Relaxed structures: amorphous SiO2/HfO2 with an oxide layer of 50% Ga and 50% Pr

Each slab has the added oxide between SiO2 below and HfO2 above. Learned potentials melted, quenched and relaxed it. DFT then relaxed only its middle, for up to 12 steps.

A slab (Ga4Hf24O108Pr4Si24), relaxed in r2SCAN:
164
Lattice="10.5 0 0 0 10.5 0 0 0 29" pbc="T T F"
O 4.412 6.795 5.319
O 7.144 5.593 5.421
O 6.762 8.245 5.459
O 9.366 8.758 5.468
O 1.712 7.989 5.65
O 7.743 0.365 5.653
Si 6.051 6.814 5.834
O 9.973 4.476 5.902
O 1.966 5.513 5.855
Si 2.872 6.86 6.04
Si 7.913 9.271 6.048
O 7.751 3.126 6.198
Si 8.308 4.665 6.224
O 5.55 1.588 6.329
Si 0.274 8.526 6.287
Si 7.18 1.645 6.528
Si 0.908 4.649 6.761
O 0.64 10.018 6.779
O 3.124 0.401 6.88
O 1.903 3.441 7.284
Si 4.538 0.977 7.447
O 5.881 6.712 7.446
O 10.245 7.582 7.487
O 8.402 5.485 7.621
O 3.268 7.054 7.618
Si 1.796 0.036 7.75
O 7.734 9.245 7.697
O 4.245 4.676 7.822
O 7.498 1.3 8.106
O 0.429 5.288 8.194
Si 4.544 6.226 8.204
Si 3.195 3.532 8.296
Si 9.655 6.299 8.272
O 5.365 10.351 8.297
O 4.045 2.17 8.405
O 1.057 1.199 8.644
Si 6.973 10.341 8.655
O 2.264 9.379 8.795
O 2.769 3.957 9.798
O 4.643 6.292 9.776
O 9.15 6.687 9.755
Si 0.54 1.168 10.207
O 7.357 10.188 10.188
O 9.521 1.588 10.3
Si 2.049 9.139 10.381
O 1.597 7.634 10.684
O 0.895 10.198 10.832
O 5.814 1.982 11.049
O 6.743 6.946 10.971
Si 8.355 6.944 11.139
O 3.482 9.545 11.097
O 1.39 2.192 11.172
Si 5.305 6.198 11.234
Si 2.348 3.473 11.262
Pr 7.971 2.495 11.562
O 8.584 8.445 11.695
Si 7.518 9.654 11.703
O 5.837 4.832 11.893
Ga 2.031 6.463 11.956
O 1.608 4.679 12.06
O 3.993 6.735 12.1
O 8.941 5.827 12.175
O 6.009 9.265 12.177
O 3.562 3.05 12.265
Si 4.459 9.761 12.341
Si 4.971 2.215 12.375
O 8.072 0.319 12.721
O 4.514 0.753 12.977
O 9.49 3.425 13.228
O 5.944 2.836 13.527
Si 9.099 4.956 13.559
O 1.749 7.064 13.686
O 3.979 9.009 13.682
Ga 5.984 4.7 13.758
Ga 3.571 7.263 14.003
O 7.711 5.06 14.373
O 5.008 6.146 14.435
O 9.444 8.742 14.361
Ga 8.813 10.427 14.443
Pr 1.197 3.298 14.591
O 10.245 5.445 14.612
O 10.338 0.845 15.016
Hf 0.052 7.43 15.228
O 2.735 4.709 15.299
O 2.317 1.126 15.408
O 1.393 9.02 15.533
Pr 5.193 9.915 15.489
Si 1.104 0.089 15.703
O 7.578 0.388 15.731
O 5.77 4.24 15.725
O 3.724 7.641 15.916
O 4.717 1.551 16.032
Hf 4.148 5.562 16.253
O 8.674 7.198 16.366
Si 5.436 2.877 16.48
Pr 7.892 5.056 16.96
O 0.876 7.037 17.138
O 1.457 2.846 17.301
O 1.133 0.092 17.379
O 6.755 2.661 17.422
O 3.694 9.986 17.395
Hf 2.931 1.486 17.473
O 4.246 3.485 17.459
O 6.112 6.568 17.526
Hf 2.624 8.161 17.574
O 6.364 9.738 17.611
Hf 7.8 0.84 17.82
Hf 7.719 8.039 17.948
O 3.349 6.31 17.986
O 9.84 4.578 18.089
O 8.967 9.641 18.23
O 9.491 1.581 18.665
Hf 0.407 3.113 18.956
Hf 0.23 6.344 18.965
O 8.864 6.869 19.001
O 4.239 1.385 19.067
Hf 0.176 10.26 19.131
Hf 5.106 9.991 19.196
Hf 5.309 3.275 19.316
Hf 5 6.495 19.286
O 3.947 8.322 19.286
O 1.162 8.382 19.358
O 6.737 4.7 19.494
O 6.763 1.038 19.56
O 1.501 1.291 19.577
O 1.34 4.775 19.663
O 6.526 8.232 19.667
O 4.181 4.733 19.791
O 0.27 3.007 21.252
O 5.516 3.008 21.276
O 0.269 6.506 21.252
O 5.515 6.507 21.275
O 0.268 10.006 21.252
O 5.515 10.007 21.276
O 2.798 3 21.461
O 8.043 3.009 21.46
O 2.797 6.502 21.459
O 8.042 6.507 21.46
O 2.798 10.003 21.462
O 8.04 10.008 21.462
Hf 1.684 1.252 21.74
Hf 1.683 4.751 21.737
Hf 1.683 8.252 21.737
Hf 6.928 1.258 21.757
Hf 6.928 4.757 21.758
Hf 6.928 8.256 21.758
Hf 9.52 3.006 22.84
Hf 9.52 6.505 22.84
Hf 9.519 10.006 22.84
Hf 4.263 3.001 22.859
Hf 4.262 6.501 22.857
Hf 4.263 10.001 22.859
O 0.311 1.256 23.208
O 5.558 1.255 23.232
O 0.314 4.753 23.208
O 5.559 4.755 23.233
O 0.312 8.257 23.207
O 5.559 8.253 23.232
O 3.115 1.251 23.28
O 8.372 1.259 23.275
O 3.115 4.752 23.275
O 8.374 4.758 23.276
O 3.115 8.251 23.276
O 8.373 8.256 23.274

A slab (Ga4Hf24O108Pr4Si24), relaxed in r2SCAN:
164
Lattice="10.5 0 0 0 10.5 0 0 0 29" pbc="T T F"
O 4.008 6.889 5.253
O 0.987 2.714 5.391
O 1.86 5.415 5.379
O 1.375 8.033 5.437
O 0.278 0.039 5.583
O 5.607 4.732 5.623
O 6.736 7.254 5.638
Si 2.464 6.873 5.85
O 9.162 8.438 5.791
Si 5.41 6.345 5.947
O 5.872 1.86 5.974
Si 0.933 4.253 6.012
O 9.908 4.815 6.118
Si 0.179 8.973 6.09
Si 1.073 1.298 6.242
O 6.916 9.828 6.236
Si 6.163 3.413 6.44
Si 7.649 8.38 6.428
O 2.594 0.757 6.464
O 7.766 3.491 6.459
Si 6.219 0.589 6.971
Si 8.824 4.387 7.258
O 1.383 4.031 7.542
O 5.21 6.527 7.546
O 2.664 7.051 7.47
O 4.829 0.07 7.667
O 0.377 8.959 7.688
O 0.527 1.597 7.772
Si 3.307 0.58 7.919
O 5.564 3.476 7.941
O 8.032 5.595 7.938
O 7.77 8.082 8.039
O 7.292 1.156 8.083
Si 3.836 6.4 8.397
O 3.392 2.081 8.541
Si 0.557 3.048 8.521
O 9.531 3.603 8.499
O 3.46 4.846 8.519
Si 4.21 3.451 8.805
O 2.446 10.055 8.881
Si 7.93 6.854 9.021
Si 1.213 9.031 9.094
Si 7.695 0.829 9.615
O 1.916 7.754 9.796
O 9.078 1.524 9.975
O 4.269 6.678 9.969
O 6.652 7.05 9.998
O 9.157 7.35 9.996
O 7.888 9.762 10.01
O 0.726 2.951 10.143
O 0.076 9.58 10.124
O 4.6 3.341 10.392
O 6.482 1.441 10.455
Si 9.162 8.905 10.551
Si 5.694 6.116 10.89
O 6.79 4.907 11.034
Si 9.95 2.353 11.053
Si 5.364 2.21 11.307
Hf 2.944 7.637 11.513
O 8.892 3.422 11.742
O 4.391 1.084 11.899
O 0.04 1.335 12.13
O 9.187 9.07 12.171
O 2.063 9.232 12.155
Si 7.477 4.048 12.271
O 4.894 6.279 12.262
O 1.666 6.449 12.351
O 6.188 2.985 12.509
Hf 0.531 10.128 13.005
O 4.47 8.775 13.082
Ga 4.972 0.069 13.292
O 7.539 4.829 13.662
Ga 8.101 9.249 13.728
Si 1.506 6.718 13.942
O 6.726 10.445 13.966
O 0.661 8.017 14.341
O 1.459 0.773 14.399
Pr 5.211 4.952 14.383
O 3.121 6.852 14.364
O 9.588 10.105 14.496
Si 4.173 8.09 14.55
O 4.596 1.232 14.669
O 0.929 5.443 14.719
O 8.216 7.721 14.669
O 2.889 3.624 14.927
Ga 2.903 1.761 15.01
O 5.458 7.285 15.137
O 0.287 3.128 15.487
O 6.28 3.319 15.482
O 3.601 9.206 15.496
O 8.602 1.746 15.581
Si 1.485 4.202 15.611
Hf 6.603 1.441 15.741
Hf 10.465 1.043 15.917
Hf 9.709 8.105 15.943
Pr 8.49 4.055 16.173
O 2.5 1.23 16.771
Ga 6.361 7.419 16.764
O 0.087 9.676 16.779
O 1.732 4.635 17.138
O 5.507 0.567 17.159
O 6.272 5.611 17.214
O 7.92 8.34 17.185
O 10.296 6.771 17.254
Hf 3.762 10.146 17.261
O 7.251 2.152 17.69
O 0.186 1.726 17.811
O 5.36 8.618 17.909
O 9.351 4.302 18.318
O 2.84 8.835 18.447
O 4.322 3.415 18.532
Hf 0.564 5.266 18.661
Hf 2.032 1.898 18.78
Hf 5.556 1.833 18.947
Pr 0.494 8.891 18.949
O 3.78 0.817 19.003
Hf 5.425 5.002 19.005
O 3.897 6.25 19.119
Hf 7.364 9.001 19.087
O 8.941 10.062 19.207
Pr 8.997 2.112 19.336
Hf 4.271 8.04 19.542
O 1.293 3.551 19.683
O 6.434 7.197 19.746
O 6.385 0.069 19.763
O 1.329 0.354 19.776
O 6.625 3.498 19.792
O 1.148 6.851 19.754
O 5.155 1.788 21.388
O 10.405 1.791 21.377
O 5.155 5.287 21.389
O 10.409 5.293 21.374
O 5.151 8.795 21.389
O 10.405 8.802 21.374
O 2.437 1.792 21.58
O 7.683 1.789 21.582
O 2.437 5.289 21.576
O 7.683 5.292 21.575
O 2.434 8.793 21.581
O 7.681 8.792 21.576
Hf 1.321 0.044 21.862
Hf 6.566 0.041 21.872
Hf 1.322 3.54 21.859
Hf 6.57 3.54 21.869
Hf 1.324 7.041 21.858
Hf 6.569 7.041 21.869
Hf 3.906 1.788 22.974
Hf 9.16 1.79 22.965
Hf 3.906 5.287 22.972
Hf 9.159 5.292 22.959
Hf 3.905 8.79 22.975
Hf 9.158 8.792 22.961
O 5.202 0.04 23.35
O 10.454 0.044 23.337
O 5.203 3.536 23.345
O 10.454 3.542 23.33
O 5.204 7.039 23.345
O 10.456 7.044 23.327
O 2.759 0.042 23.395
O 8.013 0.039 23.394
O 2.759 3.541 23.396
O 8.014 3.544 23.39
O 2.761 7.038 23.39
O 8.015 7.043 23.389

A slab (Ga4Hf24O108Pr4Si24), relaxed in r2SCAN:
164
Lattice="10.5 0 0 0 10.5 0 0 0 29" pbc="T T F"
O 7.545 0.778 5.153
O 10.329 0.141 5.269
O 1.851 8.677 5.38
O 4.796 1.503 5.497
O 2.276 0.732 5.646
O 2.401 5.958 5.598
O 6.737 3.185 5.665
Si 8.825 0.057 5.881
Si 6.364 1.635 5.91
O 4.416 7.71 5.882
O 8.548 8.969 5.876
Si 2.773 7.508 6.034
Si 1.202 10.078 5.974
O 6.147 5.694 6.076
O 2.776 3.269 6.157
Si 3.366 1.736 6.263
O 0.393 4.509 6.613
Si 2.027 4.667 6.566
Si 6.69 4.343 6.777
O 9.346 6.672 6.817
Si 5.548 6.995 6.838
Si 8.456 7.984 7.142
O 8.212 4.478 7.32
O 8.913 0.657 7.413
Si 9.656 5.201 7.428
O 6.854 7.806 7.35
O 6.475 1.238 7.492
O 2.497 7.604 7.633
O 0.888 9.844 7.564
O 3.584 1.217 7.779
O 5.593 3.934 7.919
O 2.55 5.073 8.055
O 4.798 6.534 8.198
O 9.142 8.653 8.446
Si 7.773 1.135 8.475
Si 3.217 6.475 8.544
Si 0.05 9.358 8.867
O 10.115 5.268 8.976
Si 4.092 1.075 9.275
O 7.653 2.555 9.277
Si 6.198 3.394 9.358
O 4.77 10.103 9.422
O 7.373 10.367 9.461
O 1.001 8.232 9.587
O 5.064 2.297 9.797
O 2.726 1.136 10.135
O 3.316 7.005 10.078
O 10.198 10.448 10.073
O 6.489 4.753 10.194
Si 6.105 9.66 10.26
O 6.09 8.024 10.543
Si 10.207 5.506 10.6
Si 1.793 7.295 10.638
O 1.322 5.745 10.72
Ga 5.515 6.265 10.703
O 9.725 6.961 11.313
O 9.587 4.328 11.428
O 6.027 0.045 11.622
Si 10.11 0.274 11.714
Si 2.496 1.508 11.687
O 2.848 3.09 11.906
O 4.611 5.221 11.925
O 1.009 1.046 12.09
O 1.632 7.971 12.076
O 8.928 1.145 12.387
O 3.593 0.677 12.55
O 5.412 2.594 12.548
Si 0.031 7.821 12.47
O 9.952 9.331 12.527
Si 4.189 3.79 12.589
Si 5.194 0.923 12.7
Pr 8.338 3.318 12.982
O 0.1 6.992 13.85
O 5.68 0.364 14.096
O 3.783 4.028 14.123
O 9.83 3.619 14.725
O 8.308 6.313 14.914
O 7.15 3.238 15.088
Pr 1.544 4.439 15.159
Si 9.704 7.085 15.23
Pr 8.187 10.43 15.163
O 6.456 8.614 15.457
O 9.425 8.614 15.606
Hf 5.037 9.972 15.886
Ga 7.137 7.065 16.086
Pr 4.94 3.654 16.154
O 3.156 10.406 16.178
O 2.319 2.648 16.329
Hf 8.624 3.32 16.344
O 6.302 0.862 16.392
O 0.008 6.229 16.354
O 9.429 1.453 16.513
O 3.094 5.417 16.45
O 6.016 5.725 16.602
Hf 2.491 1.173 17.53
O 7.438 2.539 17.908
O 8.549 4.705 17.888
O 7.793 7.277 17.907
O 5.168 9.62 17.921
O 4.415 1.761 18.099
O 0.875 10.453 18.138
O 0.982 4.582 18.243
O 8.104 10.245 18.173
Ga 9.692 0.778 18.316
Hf 2.761 5.718 18.335
O 4.631 4.465 18.392
Hf 10.014 6.049 18.413
Hf 6.313 0.913 18.461
Hf 6.073 6.112 18.619
O 1.447 7.248 18.634
O 4.251 7.076 18.739
O 9.806 2.337 19.35
O 2.322 2.272 19.425
Hf 8.025 3.494 19.624
O 9.729 7.632 19.646
Hf 8.039 8.727 19.582
Hf 0.941 8.966 19.608
Hf 4.678 8.802 19.669
Hf 4.223 3.089 19.761
Ga 0.853 3.421 19.79
O 6.172 2.321 19.986
O 6.361 7.619 19.974
O 2.834 9.689 20.024
O 9.774 4.809 20.147
O 6.617 4.923 20.094
O 6.299 10.117 20.141
O 9.755 10.082 20.134
O 2.849 4.729 20.181
O 1.051 3.613 21.777
O 4.552 3.612 21.775
O 8.055 3.614 21.773
O 1.044 8.864 21.77
O 4.553 8.862 21.77
O 8.063 8.864 21.77
O 1.051 0.891 21.964
O 4.553 0.888 21.966
O 8.054 0.891 21.961
O 1.05 6.138 21.966
O 4.551 6.137 21.967
O 8.052 6.14 21.962
Hf 2.799 5.023 22.26
Hf 6.302 5.024 22.257
Hf 9.8 5.022 22.258
Hf 2.8 10.277 22.253
Hf 6.305 10.275 22.252
Hf 9.802 10.272 22.255
Hf 1.051 2.357 23.359
Hf 4.553 2.359 23.357
Hf 8.054 2.358 23.355
Hf 1.049 7.611 23.354
Hf 4.552 7.61 23.353
Hf 8.054 7.61 23.353
O 9.798 3.65 23.731
O 2.802 3.653 23.733
O 6.304 3.652 23.728
O 2.798 8.903 23.721
O 6.305 8.902 23.721
O 9.803 8.901 23.733
O 2.802 1.211 23.781
O 6.303 1.21 23.78
O 9.802 1.207 23.782
O 2.8 6.463 23.782
O 6.302 6.462 23.78
O 9.799 6.458 23.782

A slab (Ga4Hf24O108Pr4Si24), relaxed in r2SCAN:
164
Lattice="10.5 0 0 0 10.5 0 0 0 29" pbc="T T F"
O 3.939 5.173 5.287
O 6.318 6.711 5.264
O 8.316 8.392 5.443
O 1.421 1.264 5.518
O 9.181 1.003 5.584
O 1.202 4.577 5.582
O 3.978 0.631 5.719
O 0.269 9.429 5.719
O 8.992 4.563 5.781
O 10.44 6.802 5.79
O 5.67 9.144 5.751
O 6.534 1.057 5.943
Si 5.37 5.598 5.956
Si 6.825 8.054 6.025
Si 0.126 0.5 6.102
O 6.305 4.277 6.112
Si 9.786 8.22 6.149
Si 2.709 4.539 6.175
Si 10.389 5.257 6.263
Si 5.329 0.082 6.393
Si 2.78 1.459 6.387
O 3.137 3.019 6.472
Si 7.97 1.132 6.666
Si 7.769 4.099 6.771
O 8.038 2.604 7.301
O 4.993 6.322 7.356
O 2.613 5.385 7.559
O 0.086 0.824 7.714
O 7.034 8.044 7.654
O 9.595 8.329 7.764
O 8.042 10.459 7.777
O 2.591 0.856 7.888
O 10.423 5.112 7.898
O 5.168 0.045 8.016
O 7.86 4.992 8.12
Si 8.206 8.943 8.343
Si 3.793 6.082 8.4
Si 1.27 0.757 8.815
Si 9.235 4.966 8.99
O 2.985 7.442 8.967
O 1.335 9.722 9.365
Si 4.996 10.415 9.61
O 4.279 5.293 9.718
O 1.221 1.975 9.846
O 9.061 6.318 9.913
Si 2.46 8.672 9.905
O 8.566 9.073 9.909
O 4.731 1.428 10.05
O 9.294 3.739 10.038
O 3.78 9.547 10.161
O 6.231 9.718 10.425
O 6.641 5.61 10.743
Si 5.141 5.081 11.098
Si 8.054 6.202 11.179
Si 7.577 9.213 11.152
O 5.332 3.501 11.35
O 1.869 8.257 11.367
Si 4.529 2.138 11.471
Si 1.374 2.184 11.452
Si 9.441 3.75 11.672
O 2.951 2.372 11.822
O 7.636 7.671 11.831
O 0.55 3.532 11.926
O 0.662 0.886 12.079
O 8.859 5.21 12.207
O 8.607 2.633 12.441
O 4.556 5.677 12.445
O 7.92 10.036 12.484
O 5.284 1.205 12.558
Si 1.828 8.456 12.963
Ga 8.408 1.096 13.353
O 3.041 7.649 13.618
O 0.374 8.095 13.595
O 2.199 9.861 13.81
Ga 0.842 0.596 13.859
Si 5.541 1.026 14.151
Pr 6.927 8.181 14.253
O 1.594 2.121 14.528
Pr 3.545 5.584 14.502
O 5.166 9.969 14.493
O 9.704 0.867 14.634
O 7.073 1.25 14.598
O 4.624 2.095 14.909
O 0.712 5.339 14.895
O 5.046 7.313 15.169
O 8.644 6.908 15.349
Hf 0.215 7.123 15.334
Hf 3.668 8.857 15.338
Pr 10.411 3.293 15.568
Hf 2.977 1.989 15.95
O 2.255 7.462 16.049
O 2.81 3.994 16.101
O 7.577 9.157 16.2
O 2.787 0.025 16.536
Hf 8.267 0.281 17.209
O 10.265 7.881 17.228
O 8.85 2.39 17.299
O 1.202 2.546 17.349
Hf 8.353 7.406 17.338
O 4.297 8.705 17.376
O 10.197 0.121 17.533
O 9.088 5.295 17.641
O 4.119 5.53 17.735
O 3.862 2.254 17.825
Hf 2.97 7.27 17.986
Ga 8.133 3.792 18.206
Hf 2.652 3.989 18.171
O 1.548 5.809 18.219
O 6.592 0.843 18.334
Ga 2.756 10.327 18.414
O 6.739 6.793 18.511
O 8.248 9.127 18.518
O 6.42 3.781 18.716
O 1.841 8.686 18.805
Hf 0.113 1.939 19.099
Pr 5.904 9.058 19.087
Hf 10.358 9.256 19.093
Hf 5.248 2.054 19.196
Hf 10.426 5.431 19.289
Hf 5.385 5.545 19.256
O 1.429 0.551 19.455
O 4.18 0.276 19.62
O 1.19 3.719 19.555
O 9.196 3.739 19.733
O 4.194 7.228 19.723
O 9.595 7.259 19.698
O 9.291 0.48 19.805
O 4.08 3.859 19.765
O 0.034 2.056 21.375
O 5.284 2.057 21.377
O 0.035 5.566 21.373
O 5.285 5.562 21.377
O 0.036 9.063 21.374
O 5.285 9.063 21.377
O 2.757 2.066 21.571
O 8.006 2.067 21.571
O 2.757 5.566 21.572
O 8.006 5.566 21.569
O 2.757 9.065 21.57
O 8.008 9.064 21.57
Hf 3.873 0.316 21.86
Hf 9.123 0.316 21.858
Hf 3.871 3.816 21.863
Hf 9.12 3.817 21.86
Hf 3.872 7.317 21.86
Hf 9.123 7.316 21.858
Hf 1.286 2.063 22.959
Hf 6.537 2.063 22.961
Hf 1.286 5.565 22.959
Hf 6.537 5.565 22.961
Hf 1.286 9.064 22.959
Hf 6.538 9.064 22.96
O 5.244 0.316 23.333
O 10.493 0.315 23.331
O 5.244 3.815 23.335
O 10.494 3.817 23.329
O 5.244 7.319 23.333
O 10.493 7.317 23.331
O 2.434 0.315 23.384
O 7.685 0.314 23.383
O 2.434 3.815 23.387
O 7.685 3.816 23.387
O 2.434 7.315 23.385
O 7.686 7.313 23.385

A slab (Ga4Hf24O108Pr4Si24), relaxed in r2SCAN:
164
Lattice="10.5 0 0 0 10.5 0 0 0 29" pbc="T T F"
O 1.486 5.811 5.136
O 1.448 0.438 5.43
O 2.027 2.975 5.392
O 0.643 8.482 5.492
O 9.312 0.175 5.811
O 3.98 1.221 5.807
Si 1.259 4.335 5.849
O 10.128 4.132 5.889
O 6.756 0.891 5.973
Si 1.515 7.2 6.045
Si 2.407 1.551 6.126
O 5.111 9.277 6.054
Si 0.287 9.986 6.052
O 3.102 7.544 6.259
Si 5.26 0.381 6.378
Si 8.188 0.898 6.785
Si 4.492 8.036 6.937
O 8.543 2.497 7.112
Si 9.067 4.085 7.144
O 7.865 5.227 7.066
O 5.612 6.841 7.133
O 1.867 4.511 7.352
O 0.76 6.857 7.451
O 0.387 9.993 7.675
O 2.063 1.444 7.756
Si 6.961 6.324 7.931
O 5.217 0.581 7.979
O 8.077 10.421 8.13
Si 0.943 5.465 8.272
O 10.018 4.666 8.395
O 7.754 7.709 8.364
O 4.125 8.691 8.394
Si 0.948 0.635 8.676
O 10.147 1.558 9.046
Si 7.785 9.158 9.09
Si 4.861 9.972 9.087
O 6.547 5.696 9.383
O 1.637 5.679 9.709
O 6.293 9.432 9.696
O 1.459 0.121 10.093
O 7.553 2.272 10.242
O 8.949 9.095 10.222
Si 9.202 1.95 10.308
O 3.946 10.304 10.344
O 2.038 8.155 10.448
O 9.766 3.4 10.715
Si 2.366 6.597 10.82
Si 2.535 9.654 10.791
Ga 7.013 6.278 11.011
O 8.838 5.997 11.171
O 3.911 6.522 11.172
O 9.421 0.833 11.453
Si 6.776 2.72 11.631
O 5.225 3.207 11.676
Si 9.188 4.529 11.691
Si 9.182 9.743 11.714
O 7.671 4.028 12.242
O 1.678 6.154 12.302
O 2.619 9.746 12.406
O 7.904 9.344 12.542
O 7.028 1.516 12.629
O 2.56 3.729 12.57
O 6.322 6.855 12.562
O 0.015 9.254 12.557
O 10.298 4.454 12.869
Si 4.145 3.345 12.975
Si 1.381 4.73 13.074
Pr 3.983 6.921 13.424
Si 1.383 9.438 13.421
O 4.101 1.861 13.595
Ga 7.075 8.304 13.735
O 4.683 4.66 13.812
Si 7.275 1.3 14.206
O 1.734 8.118 14.252
O 1.332 0.269 14.408
O 6.498 10.411 14.515
O 8.194 7.153 14.598
O 8.82 1.152 14.671
O 1.434 4.878 14.711
Pr 7.01 5.115 14.659
O 5.532 8.046 14.817
Ga 3.131 1.053 14.897
O 6.819 2.674 14.975
Pr 10.289 7.375 15.485
O 9.527 5.141 15.657
Ga 5.466 9.664 15.819
O 3.655 10.003 15.801
Hf 10.36 0.689 15.867
O 2.715 2.431 15.948
Si 0.387 4.28 15.919
O 10.46 2.739 16.05
O 9.434 9.431 16.085
O 6.756 4.826 16.98
Pr 7.864 2.612 17.083
O 6.455 10.493 17.235
O 1.229 4.726 17.278
O 1.335 0.484 17.419
O 1.543 7.719 17.542
O 9.219 0.78 17.74
O 6.873 7.748 17.719
O 3.878 4.31 17.817
O 9.38 7.521 17.757
O 4.061 7.729 17.766
Hf 2.876 2.478 17.865
Hf 8.172 9.359 17.883
O 3.922 0.773 18.012
Hf 2.796 9.479 17.968
O 9.1 4.282 18.05
Hf 7.993 5.989 18.123
Hf 2.786 6.077 18.118
O 6.434 2.482 18.899
O 1.309 2.554 19.088
Hf 0.128 0.791 19.241
Hf 5.502 0.662 19.256
Hf 0.065 4.211 19.319
Hf 5.338 4.196 19.267
Hf 0.252 7.729 19.282
Hf 5.502 7.775 19.269
O 6.566 5.883 19.511
O 1.391 5.974 19.519
O 1.407 9.487 19.46
O 6.694 9.525 19.544
O 9.369 9.447 19.602
O 4.075 6.032 19.724
O 4.124 9.429 19.675
O 9.449 2.442 19.825
O 4.076 2.586 19.773
O 9.352 6.053 19.796
O 0.01 0.747 21.385
O 5.263 0.738 21.397
O 0.011 4.245 21.388
O 5.267 4.24 21.394
O 0.014 7.742 21.389
O 5.267 7.732 21.4
O 2.736 0.733 21.581
O 7.982 0.748 21.589
O 2.736 4.232 21.583
O 7.984 4.25 21.593
O 2.74 7.731 21.588
O 7.985 7.744 21.592
Hf 3.852 2.484 21.874
Hf 9.098 2.497 21.873
Hf 3.854 5.981 21.878
Hf 9.1 5.996 21.878
Hf 3.853 9.484 21.879
Hf 9.097 9.497 21.872
Hf 1.263 0.735 22.969
Hf 6.514 0.743 22.982
Hf 1.264 4.233 22.972
Hf 6.513 4.243 22.984
Hf 1.265 7.733 22.973
Hf 6.515 7.74 22.987
O 10.47 2.493 23.345
O 10.467 9.496 23.343
O 2.412 2.481 23.395
O 5.22 2.492 23.351
O 7.663 2.494 23.404
O 2.409 5.98 23.396
O 5.217 5.984 23.36
O 7.662 5.996 23.41
O 10.468 5.991 23.351
O 2.408 9.483 23.396
O 5.216 9.49 23.358
O 7.659 9.494 23.401

A slab (Ga4Hf24O108Pr4Si24), relaxed in r2SCAN:
164
Lattice="10.5 0 0 0 10.5 0 0 0 29" pbc="T T F"
O 1.109 0.936 5.243
O 3.78 10.468 5.164
O 6.567 9.819 5.423
O 9.047 0.356 5.453
O 8.426 7.992 5.581
Si 2.573 0.771 5.923
Si 8.095 9.594 5.955
Si 10.237 1.318 6.078
O 10.096 2.97 6.088
O 6.473 6.124 6.08
Si 5.128 10.182 6.088
O 3.135 2.263 6.262
O 8.878 5.301 6.327
Si 7.968 6.648 6.437
O 5.051 3.951 6.607
O 5.435 1.147 6.77
Si 9.962 4.317 7.05
O 4.681 8.892 6.973
Si 4.541 2.48 7.058
Si 5.628 5.337 7.23
O 0.673 5.413 7.329
O 2.347 10.496 7.359
O 10.433 0.871 7.632
O 8.275 9.634 7.568
O 2.32 7.533 7.748
O 4.578 6.407 7.838
O 7.896 7.128 8.006
Si 3.906 7.888 7.987
Si 0.96 6.769 8.223
O 10.276 7.886 8.211
O 6.603 4.826 8.429
Si 1.273 0.52 8.463
O 9.624 3.639 8.497
Si 8.754 8.41 8.519
O 4.354 2.448 8.665
O 1.738 2.049 8.854
O 4.118 8.492 9.465
Si 3.057 2.506 9.663
O 1.054 6.096 9.711
O 7.709 2.366 9.845
O 1.253 10.173 9.838
Si 9.019 3.333 9.936
Si 6.898 5.009 10.037
O 8.588 8.987 9.996
O 2.793 4.01 10.252
O 8.473 4.805 10.389
O 6.602 6.567 10.482
O 3.223 1.265 10.73
Si 2.041 5.373 10.767
O 6.758 0.414 11.012
O 10.066 2.656 11.009
O 6.098 3.919 10.959
O 3.153 6.551 10.98
Si 3.743 8.017 10.951
Si 2.084 0.161 11.189
Si 6.713 2.276 11.229
Si 8.032 9.93 11.188
O 3.003 9.315 11.644
O 9.222 0.24 11.903
Si 6.58 7.372 11.872
O 5.055 7.979 11.905
O 5.398 1.972 12.202
O 1.3 5.114 12.18
O 7.394 8.764 12.172
Si 9.432 1.828 12.291
O 1.306 0.679 12.437
O 7.902 2.439 12.393
Pr 5.131 10.29 12.886
O 6.959 6.413 13.057
Si 1.973 4.738 13.638
O 3.401 5.59 13.604
O 2.521 3.228 13.686
O 9.918 2.132 13.824
Pr 4.87 3.53 13.836
O 8.325 4.779 14.421
Si 7.267 5.932 14.591
O 5.126 8.307 14.631
Pr 1.666 1.133 14.73
O 4.4 0.822 14.751
Ga 8.55 3.025 14.808
Ga 4.252 6.668 14.81
O 0.961 5.128 14.869
O 6.867 2.359 15.017
O 5.755 5.537 15.082
O 1.044 9.548 15.086
O 7.764 7.122 15.598
Pr 0.796 7.643 15.965
O 4.453 3.133 16.11
O 3.034 6.777 16.096
Hf 5.621 1.471 16.272
Hf 6.27 8.381 16.277
O 9.393 3.23 16.45
O 6.861 10.219 16.43
Ga 0.568 4.171 16.459
O 1.699 2.676 16.617
O 10.156 5.388 17.694
O 4.906 7.996 17.719
Hf 3.339 3.237 17.789
O 2.047 4.934 17.789
O 4.313 1.324 17.919
O 1.953 8.19 17.884
O 9.829 8.365 17.921
O 9.659 1.158 18.016
O 4.546 4.951 18.021
O 7.402 8.184 18.026
O 6.955 1.893 18.112
Ga 8.556 2.931 18.135
Hf 3.24 6.665 18.158
Hf 8.527 10.017 18.287
O 7.556 4.597 18.418
Hf 8.518 6.471 18.435
O 1.794 2.978 19.416
Hf 5.54 1.155 19.506
Hf 0.568 1.36 19.506
Hf 0.738 4.888 19.463
Hf 5.817 4.941 19.517
Hf 5.849 8.341 19.539
Hf 0.77 8.464 19.465
O 6.983 10.137 19.543
O 1.64 10.26 19.503
O 9.651 3.177 19.774
O 1.809 6.565 19.769
O 7.012 6.605 19.832
O 4.789 3.094 19.904
O 4.499 6.648 19.947
O 9.738 6.505 19.975
O 4.54 9.961 20.011
O 9.639 9.983 19.982
O 0.39 1.32 21.611
O 5.643 1.32 21.617
O 0.394 4.816 21.61
O 5.643 4.822 21.618
O 0.393 8.317 21.611
O 5.646 8.317 21.616
O 3.118 1.323 21.814
O 8.364 1.321 21.805
O 3.116 4.824 21.812
O 8.366 4.824 21.805
O 3.115 8.325 21.813
O 8.367 8.321 21.805
Hf 4.232 3.075 22.102
Hf 9.48 3.072 22.091
Hf 4.23 6.575 22.104
Hf 9.482 6.572 22.092
Hf 4.232 10.073 22.105
Hf 9.481 10.073 22.093
Hf 1.645 1.322 23.198
Hf 6.897 1.32 23.199
Hf 1.644 4.82 23.198
Hf 6.899 4.822 23.199
Hf 1.642 8.321 23.199
Hf 6.9 8.319 23.199
O 0.351 3.072 23.566
O 2.792 3.072 23.626
O 5.604 3.074 23.574
O 8.045 3.072 23.618
O 0.35 6.572 23.567
O 2.79 6.572 23.627
O 5.604 6.577 23.574
O 8.047 6.57 23.622
O 0.351 10.072 23.567
O 2.791 10.073 23.628
O 5.605 10.071 23.574
O 8.047 10.071 23.621
